Relaxed point defects in La3YO6 (R-3)

Each is one defect in a periodic cell, named by the atoms that it adds and removes. Nearby atoms may have rearranged, and its site needn't be the most stable one. Unless it was free, the lattice is the bulk crystal's, which may come from another functional.

F in place of one O atom (FLa18O35Y6, charge -1, atomic moments summing to 0.8 μB), relaxed in r2SCAN:
60
Lattice="5.0726 -8.7861 0 -5.0726 -8.7861 0 0 0 -11.7856" pbc="T T T"
Y 0.027 -0.093 -11.628
O -1.252 -13.296 -10.95
O 1.981 -12.011 -10.92
O -0.758 -9.859 -10.927
La 0.973 -8.209 -10.355
La -2.52 -5.538 -10.351
O 3.343 -8.567 -10.269
O -4.017 -7.419 -10.268
La 1.54 -3.858 -10.331
O 0.665 -1.632 -10.237
Y -0.01 -11.727 -9.823
O -1.066 -7.251 -9.383
O 1.733 -6.099 -9.383
O -0.671 -4.253 -9.384
La -0.982 -15.246 -9.266
La 3.508 -10.828 -9.257
La -2.537 -9.115 -9.252
O 0.733 -13.592 -8.723
O -1.99 -11.44 -8.71
O 1.229 -10.149 -8.721
Y 0 -5.864 -7.929
O -0.796 -15.714 -6.96
O 3.841 -10.396 -6.974
O -3.073 -9.035 -6.966
O 0.664 -7.51 -6.566
O -1.773 -5.61 -6.581
O 1.092 -4.458 -6.562
La 0.934 -14.058 -6.395
La -2.517 -11.359 -6.385
La 1.548 -9.731 -6.396
Y 5.057 -8.778 -5.759
O -0.641 -10.073 -5.358
La -1.471 -7.78 -5.384
La 2.394 -6.173 -5.357
La -0.939 -3.632 -5.372
O -1.124 -13.085 -5.344
O 1.731 -11.998 -5.348
O 2.924 -8.518 -4.821
O -3.749 -7.091 -4.825
O 0.778 -1.959 -4.828
Y -0.004 -11.711 -3.942
O -1.336 -7.529 -3.013
O 2.173 -6.162 -2.968
O -0.824 -3.854 -3.003
O 0.602 -13.365 -2.468
O -1.772 -11.413 -2.499
O 1.084 -10.337 -2.492
La 2.597 -8.517 -2.501
La -3.55 -6.845 -2.507
La 0.882 -2.19 -2.498
Y 0.002 -5.839 -2.089
La -1.618 -13.568 -1.481
La 2.484 -12.081 -1.447
La -0.965 -9.357 -1.446
O 3.945 -10.142 -1.289
O -3.347 -8.98 -1.291
F -0.699 -15.878 -1.109
O 0.774 -7.725 -0.883
O -2.008 -5.603 -0.883
O 1.209 -4.208 -0.883

F in place of one O atom (FLa18O35Y6, atomic moments summing to 0.4 μB), relaxed in r2SCAN:
60
Lattice="5.0726 -8.7861 0 -5.0726 -8.7861 0 0 0 -11.7856" pbc="T T T"
Y 0.032 -0.093 -11.657
O -1.256 -13.304 -10.964
O 1.99 -12.008 -10.933
O -0.764 -9.853 -10.943
O 3.346 -8.561 -10.295
La 0.97 -8.208 -10.333
O -4.01 -7.424 -10.289
La -2.516 -5.539 -10.326
La 1.538 -3.861 -10.309
O 0.661 -1.634 -10.26
Y -0.01 -11.727 -9.843
La -0.97 -15.248 -9.286
La 3.505 -10.816 -9.276
La -2.542 -9.126 -9.27
O -1.068 -7.253 -9.321
O 1.736 -6.102 -9.326
O -0.671 -4.248 -9.322
O 0.749 -13.589 -8.731
O -1.995 -11.456 -8.715
O 1.219 -10.136 -8.728
Y 0.002 -5.863 -7.879
O -0.789 -15.704 -6.962
O 3.826 -10.394 -6.975
O -3.076 -9.051 -6.973
O 0.637 -7.48 -6.451
O -1.737 -5.6 -6.472
La 0.954 -14.044 -6.403
La -2.516 -11.388 -6.389
La 1.52 -9.719 -6.402
O 1.078 -4.496 -6.437
Y 5.055 -8.778 -5.767
O -1.09 -13.097 -5.356
O 1.723 -11.964 -5.359
O -0.669 -10.097 -5.367
La -1.537 -7.847 -5.432
La 2.485 -6.196 -5.395
La -0.969 -3.54 -5.413
O 2.931 -8.537 -4.832
O -3.768 -7.101 -4.842
O 0.786 -1.937 -4.835
Y -0.003 -11.711 -3.937
O -1.272 -7.429 -3.085
O -0.774 -3.955 -3.071
O 2.055 -6.143 -3.035
O 0.601 -13.365 -2.463
O -1.767 -11.417 -2.491
O 1.085 -10.337 -2.488
La 2.586 -8.513 -2.514
La -3.537 -6.829 -2.529
La 0.891 -2.207 -2.514
Y 0 -5.839 -1.964
La -1.63 -13.573 -1.488
La 2.492 -12.09 -1.451
La -0.957 -9.345 -1.454
O 3.956 -10.161 -1.331
O -3.334 -8.963 -1.338
F -0.723 -15.881 -1.144
O 0.77 -7.713 -0.859
O -1.997 -5.602 -0.855
O 1.204 -4.219 -0.855

F in place of one O atom (FLa18O35Y6, charge +1), relaxed in r2SCAN:
60
Lattice="5.0726 -8.7861 0 -5.0726 -8.7861 0 0 0 -11.7856" pbc="T T T"
O -1.219 -13.316 -10.941
O 2.011 -11.98 -10.91
O -0.763 -9.849 -10.929
O 3.344 -8.53 -10.352
O -3.994 -7.394 -10.354
La 0.96 -8.194 -10.32
La -2.486 -5.513 -10.315
La 1.534 -3.841 -10.319
O 0.662 -1.615 -10.337
Y 0.013 -11.695 -9.813
La -0.955 -15.188 -9.477
La 3.539 -10.776 -9.309
La -2.563 -9.118 -9.323
O -1.063 -7.234 -9.29
O 1.764 -6.088 -9.288
O -0.645 -4.227 -9.283
O 0.735 -13.605 -8.698
O -1.995 -11.443 -8.716
O 1.242 -10.114 -8.695
Y 0.02 -5.856 -7.854
F -0.788 -15.776 -7.052
O 3.849 -10.362 -6.978
O -3.093 -9.06 -6.998
La 1.017 -14.007 -6.389
La -2.482 -11.39 -6.416
La 1.55 -9.704 -6.381
O 0.671 -7.466 -6.385
O -1.727 -5.611 -6.412
O 1.078 -4.478 -6.378
Y 0.042 -0.09 -5.808
O -1.058 -13.143 -5.412
O 1.738 -11.976 -5.391
O -0.658 -10.106 -5.393
La -1.542 -7.863 -5.395
La -0.95 -3.536 -5.374
La 2.443 -6.165 -5.303
O 3.096 -8.468 -4.794
O -3.871 -7.165 -4.822
O 0.779 -1.872 -4.763
Y -0.006 -11.72 -3.933
O -1.247 -7.451 -3.084
O 1.975 -6.113 -3.061
O -0.772 -3.995 -3.066
O 0.654 -13.337 -2.494
O -1.737 -11.487 -2.503
O 1.073 -10.336 -2.507
La -3.539 -6.781 -2.47
La 2.561 -8.457 -2.446
La 0.961 -2.353 -2.436
Y -0.024 -5.861 -1.942
La -1.547 -13.71 -1.475
La 2.495 -12.054 -1.457
La -0.966 -9.382 -1.469
O -3.339 -9.029 -1.455
O -0.669 -15.946 -1.428
O 3.989 -10.168 -1.449
O 0.764 -7.733 -0.856
O -2.015 -5.593 -0.846
O 1.229 -4.262 -0.843
Y -5.062 -8.8 -0.012

Ca in place of one La atom (CaLa17O36Y6, charge +1), loosely relaxed in r2SCAN:
60
Lattice="5.0726 -8.7861 0 -5.0726 -8.7861 0 0 0 -11.7856" pbc="T T T"
Y 0.01 -17.54 -11.766
O -0.774 -9.785 -10.996
O 2.008 -11.931 -10.888
O -0.602 -13.58 -10.454
O 3.309 -8.61 -10.392
La 0.999 -8.088 -10.374
La -2.577 -5.544 -10.397
O -3.989 -7.445 -10.293
O 0.67 -1.637 -10.344
La 1.538 -3.866 -10.201
Y 0.033 -11.437 -9.827
O -1.096 -7.195 -9.362
La 3.56 -10.763 -9.325
La -2.59 -9.07 -9.306
O 1.751 -6.093 -9.293
O -0.643 -4.23 -9.345
Ca -1.056 -15.538 -9.206
O 0.282 -13.628 -9.196
O -1.977 -11.397 -8.734
O 1.246 -10.056 -8.669
Y -0.029 -5.865 -7.886
O -0.769 -15.735 -6.954
O 3.835 -10.391 -6.969
O -3.086 -9.046 -6.975
O -1.821 -5.612 -6.523
La 0.884 -14.121 -6.399
La -2.519 -11.363 -6.392
O 0.623 -7.466 -6.404
O 1.043 -4.461 -6.436
La 1.543 -9.705 -6.348
Y 5.055 -8.8 -5.867
O -1.072 -13.111 -5.392
O 1.701 -12.006 -5.414
La -1.551 -7.847 -5.41
La 2.49 -6.194 -5.421
La -0.982 -3.539 -5.388
O -0.678 -10.092 -5.343
O 3.049 -8.513 -4.773
O -3.855 -7.098 -4.809
O 0.765 -1.874 -4.752
Y 0.004 -11.733 -3.931
O -1.21 -7.402 -3.094
O 2.075 -6.048 -3.047
O -0.744 -3.978 -3.036
O -1.714 -11.512 -2.45
O 1.1 -10.338 -2.509
La 2.595 -8.447 -2.466
La -3.511 -6.763 -2.472
O 0.65 -13.329 -2.446
La 0.982 -2.328 -2.441
Y 0.029 -5.834 -1.948
O -0.641 -15.934 -1.456
La -1.53 -13.758 -1.491
O 4.015 -10.156 -1.456
La -0.949 -9.345 -1.527
O -3.327 -8.999 -1.474
La 2.521 -12.015 -1.443
O 0.79 -7.709 -0.898
O -1.984 -5.585 -0.841
O 1.352 -4.317 -0.742

Ca in place of one La atom (CaLa17O36Y6, charge +3, atomic moments summing to 1.7 μB), loosely relaxed in r2SCAN:
60
Lattice="5.0726 -8.7861 0 -5.0726 -8.7861 0 0 0 -11.7856" pbc="T T T"
O -1.203 -13.254 -11.001
O -0.786 -9.814 -10.911
O 1.927 -12.159 -10.824
O 3.286 -8.669 -10.362
O -4.019 -7.393 -10.387
La -2.465 -5.623 -10.43
La 0.959 -8.184 -10.319
La 1.561 -3.875 -10.336
O 0.618 -1.656 -10.312
Ca -1.097 -15.284 -9.893
Y -0.1 -11.608 -9.932
O 1.727 -6.088 -9.357
La 3.51 -10.842 -9.286
La -2.638 -9.093 -9.288
O -1.065 -7.238 -9.313
O -0.67 -4.266 -9.332
O -1.994 -11.413 -8.742
O 1.23 -10.207 -8.702
O 0.261 -14.176 -8.297
Y 0.016 -5.847 -7.845
O -0.45 -15.128 -7.624
O 3.882 -10.349 -6.976
O -3.067 -9.049 -6.978
La -2.432 -11.39 -6.427
La 1.584 -9.679 -6.396
O 0.68 -7.446 -6.401
O -1.723 -5.591 -6.379
O 1.094 -4.453 -6.412
La 1.083 -13.986 -5.935
Y -4.973 -8.924 -5.787
O -0.622 -10.071 -5.402
La -1.497 -7.871 -5.376
La -0.895 -3.505 -5.365
O -1.067 -13.094 -5.319
O 1.799 -11.872 -5.28
La 2.423 -6.114 -5.286
O 3.158 -8.372 -4.88
O -3.87 -7.211 -4.752
O 0.829 -1.878 -4.763
Y -0.012 -11.604 -3.879
O -1.249 -7.462 -3.064
O 1.978 -6.112 -3.068
O -0.762 -3.99 -3.057
O 0.709 -13.353 -2.61
O -1.712 -11.441 -2.454
La 2.576 -8.445 -2.456
O 1.088 -10.311 -2.427
La -3.538 -6.817 -2.402
La 0.985 -2.362 -2.419
Y 0.004 -5.857 -1.956
La -1.523 -13.69 -1.514
La 2.51 -12.063 -1.488
O 3.984 -10.186 -1.48
La -0.974 -9.343 -1.451
O -0.697 -15.95 -1.354
O -3.351 -9.046 -1.407
O -1.996 -5.617 -0.863
O 1.254 -4.266 -0.857
O 0.781 -7.719 -0.84
Y -0.014 -0.066 -0.01

Ca in place of one La atom (CaLa17O36Y6, charge +2, atomic moments summing to 0.9 μB), loosely relaxed in r2SCAN:
60
Lattice="5.0726 -8.7861 0 -5.0726 -8.7861 0 0 0 -11.7856" pbc="T T T"
Y -0.007 -0.067 -11.774
O -1.192 -13.265 -11.003
O 1.922 -12.129 -10.86
O -0.796 -9.816 -10.92
O 3.274 -8.669 -10.433
O -4.013 -7.392 -10.388
La -2.451 -5.614 -10.422
La 0.975 -8.185 -10.3
La 1.551 -3.891 -10.311
O 0.65 -1.661 -10.334
Ca -1.115 -15.302 -9.895
Y -0.095 -11.602 -9.941
La 3.521 -10.828 -9.322
La -2.636 -9.103 -9.298
O -1.101 -7.254 -9.278
O 1.734 -6.12 -9.326
O -0.684 -4.273 -9.32
O -1.985 -11.442 -8.729
O 1.214 -10.211 -8.686
O 0.257 -14.169 -8.299
Y 0.012 -5.855 -7.877
O -0.424 -15.136 -7.627
O 3.886 -10.334 -6.984
O -3.076 -9.055 -6.965
La -2.434 -11.387 -6.432
La 1.583 -9.673 -6.41
O 0.671 -7.446 -6.375
O -1.732 -5.587 -6.369
O 1.09 -4.452 -6.404
La 1.087 -13.981 -5.926
Y -4.976 -8.928 -5.776
O -0.626 -10.073 -5.402
La -1.501 -7.868 -5.382
La -0.895 -3.505 -5.372
O -1.064 -13.096 -5.318
O 1.795 -11.866 -5.282
La 2.409 -6.12 -5.283
O 3.164 -8.363 -4.866
O -3.88 -7.204 -4.754
O 0.824 -1.882 -4.752
Y -0.014 -11.599 -3.876
O -1.246 -7.454 -3.076
O 1.978 -6.108 -3.068
O -0.755 -3.99 -3.067
O 0.71 -13.345 -2.609
O -1.711 -11.44 -2.452
O 1.088 -10.303 -2.432
La 2.579 -8.434 -2.433
La -3.535 -6.82 -2.394
La 0.984 -2.358 -2.4
Y 0.003 -5.856 -1.955
La -1.521 -13.686 -1.502
La 2.509 -12.062 -1.474
O 3.989 -10.188 -1.489
La -0.97 -9.339 -1.452
O -0.686 -15.942 -1.378
O -3.342 -9.039 -1.435
O -1.991 -5.613 -0.865
O 1.255 -4.274 -0.852
O 0.77 -7.713 -0.845

Ca in place of one La atom (CaLa47O96Y16, charge -1), relaxed in r2SCAN:
160
Lattice="10.1453 5.8574 7.8571 -10.1453 5.8574 7.8571 0 -11.7147 7.8571" pbc="T T T"
Y 0.001 -5.859 3.931
Y -5.06 2.928 3.933
Y 5.062 2.931 3.931
O -1.231 -1.616 4.79
O 2.007 -0.273 4.791
O -0.769 1.852 4.802
La 0.927 3.497 5.338
O 1.079 -4.479 5.37
La 2.567 -2.59 5.401
La -3.525 -0.933 5.4
O -4.422 1.296 5.382
O 3.331 3.164 5.371
Y -0.006 0.007 5.878
La -0.957 -3.525 6.398
O -3.34 -3.176 6.418
O 4.417 -1.306 6.422
La 3.52 0.933 6.392
La -2.547 2.575 6.356
O -1.077 4.474 6.416
O 0.772 -1.879 7.009
O -2.001 0.248 7.014
O 1.234 1.583 7.016
Y -0.017 -11.663 7.901
Y -5.069 -2.939 7.865
Y 5.071 -2.932 7.863
Y 0.01 5.843 7.856
O -1.226 -7.422 8.672
O 1.997 -6.115 8.705
O -0.773 -3.986 8.717
O -6.301 1.326 8.714
O 3.844 1.331 8.715
O -3.066 2.657 8.706
O 7.072 2.66 8.715
O -5.839 4.793 8.72
O 4.313 4.799 8.721
O 1.091 -10.34 9.321
La 2.512 -8.461 9.341
O -4.407 -4.564 9.303
O 3.34 -2.69 9.305
La 0.956 -2.348 9.329
O -3.999 -1.548 9.302
O 6.151 -1.546 9.302
La -2.504 0.336 9.322
La 7.642 0.343 9.333
La -8.601 2.006 9.33
La 1.545 1.999 9.322
O -9.483 4.234 9.293
O 0.664 4.232 9.312
O -1.734 6.096 9.303
O 8.41 6.085 9.313
La -4.118 6.449 9.335
La 6.095 6.487 9.344
La -3.481 -6.834 9.35
Y -0.011 -5.893 9.826
Y -5.07 2.927 9.82
Y 5.079 2.938 9.827
Ca -0.95 -9.387 10.341
O 4.41 -7.165 10.346
La 3.519 -4.941 10.322
La -2.568 -3.28 10.321
La -6.03 -0.594 10.321
La 4.113 -0.591 10.322
O -8.408 -0.244 10.343
O 1.736 -0.241 10.349
O -0.659 1.621 10.35
O 9.49 1.622 10.342
La -1.545 3.855 10.316
La 8.606 3.88 10.32
La -7.657 5.53 10.325
La 2.524 5.521 10.321
O -3.325 -9.018 10.374
O -1.078 -1.385 10.352
O -6.151 7.4 10.352
O 3.998 7.407 10.356
O 0.771 -7.713 10.926
O -1.997 -5.583 10.95
O 1.233 -4.258 10.938
O -4.303 1.061 10.939
O 5.841 1.06 10.942
O -7.07 3.185 10.941
O 3.079 3.192 10.942
O -3.839 4.523 10.94
O 6.307 4.527 10.946
Y 0.001 -0.004 11.788
O -6.295 -4.533 12.641
O 3.839 -4.536 12.644
O -3.073 -3.195 12.647
O 7.063 -3.2 12.63
O -5.837 -1.066 12.641
O 4.302 -1.068 12.641
O -1.231 4.256 12.642
O 2.001 5.588 12.643
O -0.77 7.724 12.645
O -4.002 -7.4 13.243
O 6.145 -7.406 13.235
O -9.478 -1.625 13.223
O 0.657 -1.627 13.233
O -1.734 0.239 13.235
O 8.411 0.237 13.225
O 1.076 1.38 13.234
O -4.411 7.163 13.231
O 3.334 9.028 13.245
La -2.507 -5.527 13.262
La 7.641 -5.521 13.261
La -8.599 -3.864 13.255
La 1.544 -3.871 13.254
La -4.114 0.588 13.258
La 6.036 0.58 13.265
La 2.572 3.264 13.257
La -3.528 4.932 13.259
La 0.953 9.393 13.278
Y -5.076 -2.932 13.76
Y 5.076 -2.936 13.757
Y 0.001 5.859 13.753
O 9.489 -4.237 14.246
La 3.529 6.788 14.25
La -6.037 -6.452 14.259
La 4.108 -6.455 14.267
O -8.412 -6.09 14.282
O 1.733 -6.103 14.269
O -0.661 -4.238 14.284
La -1.545 -2.006 14.252
La 8.609 -2.004 14.267
La -7.643 -0.348 14.256
La 2.506 -0.348 14.251
O -6.146 1.542 14.277
O 3.994 1.539 14.279
La -0.958 2.336 14.252
O -3.336 2.688 14.276
O 4.411 4.545 14.28
La -2.568 8.455 14.256
O -1.081 10.338 14.287
O -4.304 -4.791 14.875
O 5.849 -4.792 14.867
O -7.079 -2.667 14.864
O 3.072 -2.67 14.867
O -3.841 -1.33 14.867
O 6.302 -1.34 14.867
O 0.769 3.99 14.867
O -1.999 6.121 14.87
O 1.227 7.455 14.868
O -1.23 -1.604 16.572
O 2 -0.272 16.567
O -0.765 1.861 16.569
O 1.081 -4.48 17.161
La 2.575 -2.598 17.19
La -3.535 -0.933 17.188
O -4.413 1.303 17.161
O 3.341 3.164 17.163
La 0.965 3.514 17.188
Y 0.003 -0.005 17.685
La -0.955 -3.524 18.18
O -3.336 -3.17 18.208
O 4.408 -1.314 18.211
La 3.546 0.914 18.178
La -2.568 2.587 18.181
O -1.074 4.47 18.201
O 0.768 -1.866 18.801
O -2 0.26 18.792
O 1.238 1.593 18.788

N in place of one O atom (La18NO35Y6, charge -1), loosely relaxed in r2SCAN:
60
Lattice="5.0726 -8.7861 0 -5.0726 -8.7861 0 0 0 -11.7856" pbc="T T T"
Y -5.069 -8.786 -11.784
O -1.243 -13.26 -10.962
O 2 -11.976 -10.946
O -0.777 -9.84 -10.924
O 3.323 -8.58 -10.378
O -3.983 -7.412 -10.361
La 0.958 -8.197 -10.315
La -2.512 -5.521 -10.311
La 1.544 -3.856 -10.315
O 0.661 -1.618 -10.336
Y -0.001 -11.714 -9.825
La -0.968 -15.263 -9.289
La 3.528 -10.786 -9.32
La -2.576 -9.107 -9.31
O -1.082 -7.24 -9.303
O 1.706 -6.093 -9.344
O -0.672 -4.237 -9.313
O 0.782 -13.562 -8.736
O -1.997 -11.442 -8.709
O 1.235 -10.118 -8.71
Y -0.003 -5.856 -7.863
N -0.788 -15.684 -7.004
O 3.844 -10.424 -7.002
O -3.042 -9.075 -6.99
O 1.068 -4.465 -6.451
La 0.915 -14.073 -6.402
La -2.506 -11.391 -6.368
La 1.558 -9.708 -6.387
O 0.645 -7.485 -6.429
O -1.736 -5.626 -6.425
Y -0.014 -17.535 -5.923
O -0.646 -10.084 -5.356
La -1.542 -7.857 -5.396
La 2.532 -6.206 -5.447
La -0.964 -3.528 -5.401
O -1.081 -13.071 -5.323
O 1.748 -11.924 -5.339
O 0.783 -1.907 -4.775
O 3.064 -8.555 -4.749
O -3.811 -7.216 -4.746
Y 0.015 -11.703 -3.924
O -1.22 -7.456 -3.065
O -0.759 -3.997 -3.068
O 2.01 -6.138 -3.046
O 0.671 -13.333 -2.475
O -1.729 -11.465 -2.472
La 2.572 -8.45 -2.455
La -3.52 -6.787 -2.458
La 0.966 -2.325 -2.474
O 1.07 -10.327 -2.449
Y 0.01 -5.86 -1.96
La -1.54 -13.711 -1.477
La 2.513 -12.047 -1.47
La -0.961 -9.374 -1.451
O -0.649 -15.95 -1.444
O 4.012 -10.175 -1.448
O -3.332 -9.023 -1.441
O 1.231 -4.254 -0.853
O 0.763 -7.72 -0.839
O -1.994 -5.583 -0.848

N in place of one O atom (La18NO35Y6, charge +1, atomic moments summing to 1.4 μB), loosely relaxed in r2SCAN:
60
Lattice="5.0726 -8.7861 0 -5.0726 -8.7861 0 0 0 -11.7856" pbc="T T T"
O -1.216 -13.307 -10.953
O 2.011 -11.973 -10.905
O -0.772 -9.846 -10.927
O 3.339 -8.525 -10.356
O -3.997 -7.389 -10.366
La 0.958 -8.198 -10.323
La -2.496 -5.514 -10.314
La 1.526 -3.832 -10.322
O 0.656 -1.609 -10.341
Y 0.012 -11.687 -9.812
La -0.976 -15.163 -9.506
La 3.541 -10.765 -9.303
La -2.575 -9.113 -9.317
O -1.072 -7.237 -9.294
O 1.738 -6.084 -9.329
O -0.651 -4.221 -9.29
O 0.726 -13.601 -8.699
O -1.998 -11.444 -8.727
O 1.24 -10.114 -8.687
Y 0.017 -5.859 -7.868
N -0.83 -15.823 -7.062
O 3.86 -10.394 -6.962
O -3.055 -9.092 -6.979
La 1.005 -14.002 -6.387
La -2.458 -11.4 -6.42
La 1.567 -9.69 -6.383
O 0.665 -7.463 -6.389
O -1.732 -5.612 -6.421
O 1.075 -4.475 -6.401
Y -4.994 -8.917 -5.797
O -1.06 -13.135 -5.373
O 1.738 -11.983 -5.393
O -0.634 -10.1 -5.389
La -1.533 -7.862 -5.399
La -0.942 -3.551 -5.37
La 2.41 -6.127 -5.286
O 3.119 -8.442 -4.812
O -3.877 -7.168 -4.826
O 0.816 -1.931 -4.75
Y 0 -11.712 -3.924
O -1.246 -7.446 -3.084
O -0.776 -4.003 -3.059
O 1.969 -6.112 -3.037
O 0.658 -13.332 -2.487
O -1.728 -11.479 -2.489
O 1.084 -10.328 -2.506
La -3.538 -6.778 -2.471
La 2.562 -8.451 -2.447
La 0.963 -2.364 -2.427
Y -0.027 -5.861 -1.929
La -1.548 -13.706 -1.48
La 2.497 -12.051 -1.45
O 3.989 -10.163 -1.458
La -0.967 -9.378 -1.466
O -3.341 -9.026 -1.461
O -0.67 -15.942 -1.438
O 0.769 -7.737 -0.855
O -2.019 -5.594 -0.842
O 1.227 -4.26 -0.838
Y -5.066 -8.793 -0.014

N in place of one O atom (La18NO35Y6, charge +3), loosely relaxed in r2SCAN:
60
Lattice="5.0726 -8.7861 0 -5.0726 -8.7861 0 0 0 -11.7856" pbc="T T T"
O -1.235 -13.335 -10.978
O -0.744 -9.861 -10.994
O 2 -12.002 -10.927
O 3.333 -8.56 -10.354
La 0.962 -8.204 -10.36
O -3.992 -7.413 -10.371
La -2.497 -5.534 -10.329
La 1.503 -3.858 -10.333
O 0.636 -1.641 -10.326
Y -0.01 -11.71 -9.878
La -0.974 -15.184 -9.604
La 3.511 -10.831 -9.381
La -2.525 -9.137 -9.415
O -1.044 -7.254 -9.327
O 1.777 -6.123 -9.269
O -0.668 -4.273 -9.297
O -1.996 -11.458 -8.798
O 0.653 -13.635 -8.697
O 1.192 -10.141 -8.711
Y 0.012 -5.889 -7.884
O -2.98 -9.058 -7.063
O 3.796 -10.437 -7.021
La -2.401 -11.438 -6.52
La 1.512 -9.73 -6.5
O 1.045 -4.459 -6.463
La 0.965 -13.929 -6.437
O -1.781 -5.686 -6.389
O 0.703 -7.476 -6.314
Y 0.194 -0.417 -6.049
N -0.545 -15.956 -5.509
O -1.064 -13.048 -5.456
O 1.728 -11.966 -5.46
O -0.61 -10.084 -5.464
La -1.473 -7.889 -5.413
La -0.973 -3.631 -5.371
La 2.345 -5.979 -5.22
O 0.737 -15.979 -4.795
O 3.608 -8.112 -4.825
O 0.847 -2.028 -4.814
Y 0.009 -11.675 -3.954
O -1.329 -7.4 -3.127
O -0.79 -3.992 -3.072
O 1.942 -6.077 -3.013
O 1.117 -10.263 -2.598
O 0.656 -13.308 -2.53
O -1.723 -11.444 -2.538
La 0.955 -2.341 -2.461
La 2.576 -8.39 -2.375
La -3.566 -6.755 -2.374
Y -0.054 -5.83 -1.926
La -1.559 -13.651 -1.497
La 2.486 -12.027 -1.48
O 3.969 -10.136 -1.474
La -0.971 -9.361 -1.515
O -3.345 -9.014 -1.453
O -0.688 -15.908 -1.345
O 0.781 -7.727 -0.896
O -2.054 -5.596 -0.854
O 1.207 -4.224 -0.861
Y 0.012 -0.054 -0.003

N in place of one O atom (La18NO35Y6, atomic moments summing to 0.7 μB), loosely relaxed in r2SCAN:
60
Lattice="5.0726 -8.7861 0 -5.0726 -8.7861 0 0 0 -11.7856" pbc="T T T"
O -1.231 -13.266 -10.957
O 2.011 -11.967 -10.928
O -0.775 -9.836 -10.926
O 3.339 -8.554 -10.363
O -3.979 -7.397 -10.381
La 0.962 -8.194 -10.323
La -2.492 -5.512 -10.308
La 1.533 -3.841 -10.315
O 0.664 -1.61 -10.329
Y 0.009 -11.693 -9.818
La -0.953 -15.202 -9.445
La 3.535 -10.775 -9.314
La -2.571 -9.101 -9.309
O -1.068 -7.237 -9.3
O 1.735 -6.089 -9.327
O -0.655 -4.225 -9.292
O 0.77 -13.568 -8.736
O -1.997 -11.436 -8.713
O 1.24 -10.104 -8.7
Y 0.008 -5.86 -7.863
N -0.753 -15.676 -7.022
O 3.837 -10.377 -6.987
O -3.057 -9.082 -6.976
La 0.933 -14.054 -6.404
La -2.495 -11.398 -6.389
La 1.54 -9.721 -6.377
O 0.667 -7.481 -6.418
O -1.749 -5.627 -6.436
O 1.055 -4.475 -6.409
Y 0.023 -0.043 -5.833
O 1.718 -11.994 -5.395
O -0.655 -10.097 -5.366
La -1.539 -7.856 -5.393
La -0.977 -3.542 -5.397
O -1.084 -13.102 -5.342
La 2.467 -6.17 -5.348
O 3.061 -8.519 -4.776
O -3.827 -7.209 -4.762
O 0.78 -1.912 -4.769
Y 0.004 -11.72 -3.926
O -1.227 -7.454 -3.07
O -0.767 -4.003 -3.074
O 1.995 -6.127 -3.042
O 0.665 -13.336 -2.476
O -1.728 -11.48 -2.483
O 1.077 -10.335 -2.484
La -3.524 -6.786 -2.453
La 0.966 -2.344 -2.459
La 2.568 -8.459 -2.446
Y -0.007 -5.864 -1.945
La -1.539 -13.713 -1.478
La 2.505 -12.049 -1.463
O 4.005 -10.175 -1.454
La -0.961 -9.381 -1.463
O -3.332 -9.032 -1.452
O -0.659 -15.951 -1.435
O 0.769 -7.731 -0.85
O -1.998 -5.582 -0.843
O 1.231 -4.257 -0.848
Y -5.061 -8.8 -0.01

N in place of one O atom (La18NO35Y6, charge +2, atomic moments summing to 0.7 μB), loosely relaxed in r2SCAN:
60
Lattice="5.0726 -8.7861 0 -5.0726 -8.7861 0 0 0 -11.7856" pbc="T T T"
O -0.933 -14.652 -11.734
Y -5.023 -8.869 -11.659
O 1.975 -11.994 -10.882
O -0.725 -9.904 -10.947
La 0.988 -8.166 -10.359
O 3.354 -8.634 -10.265
La -2.546 -5.56 -10.311
La 1.464 -3.891 -10.332
O 0.68 -1.69 -10.273
O -3.95 -7.513 -10.203
Y 0.113 -11.598 -9.688
O -0.629 -4.267 -9.373
La 3.556 -10.821 -9.251
La -2.501 -9.159 -9.269
O -1.035 -7.258 -9.344
O 1.789 -6.082 -9.326
La -0.938 -15.398 -9.207
O 0.657 -13.614 -8.772
O -1.977 -11.604 -8.804
O 1.233 -10.102 -8.666
Y -0.003 -5.87 -7.874
O 3.852 -10.374 -6.97
O -3.063 -9.076 -6.98
O -0.767 -15.728 -6.934
O -1.767 -5.614 -6.476
La 0.945 -14.039 -6.365
La -2.511 -11.4 -6.393
La 1.579 -9.662 -6.363
O 0.654 -7.457 -6.425
O 1.06 -4.468 -6.443
Y -5.055 -8.792 -5.848
O -0.639 -10.062 -5.452
O 1.732 -11.938 -5.423
La -1.549 -7.845 -5.395
La 2.484 -6.2 -5.437
La -0.967 -3.534 -5.39
O -1.101 -13.089 -5.25
O 0.771 -1.884 -4.801
O 3.085 -8.498 -4.716
O -3.839 -7.158 -4.747
Y 0.055 -11.589 -3.982
O -1.286 -7.354 -3.06
O 1.919 -6.101 -3.138
O -0.813 -3.9 -3.031
O -1.775 -11.264 -2.617
O 0.666 -13.226 -2.507
O 1.058 -10.222 -2.486
La -3.506 -6.684 -2.454
La 0.88 -2.195 -2.506
La 2.499 -8.409 -2.432
Y -0.048 -5.781 -1.955
La -1.693 -13.518 -1.915
La -1.011 -9.293 -1.456
La 2.468 -11.988 -1.42
O 3.961 -10.028 -1.433
O -3.414 -8.897 -1.445
N -0.727 -15.601 -0.895
O 0.734 -7.655 -0.859
O 1.288 -4.161 -0.904
O -2.03 -5.536 -0.84
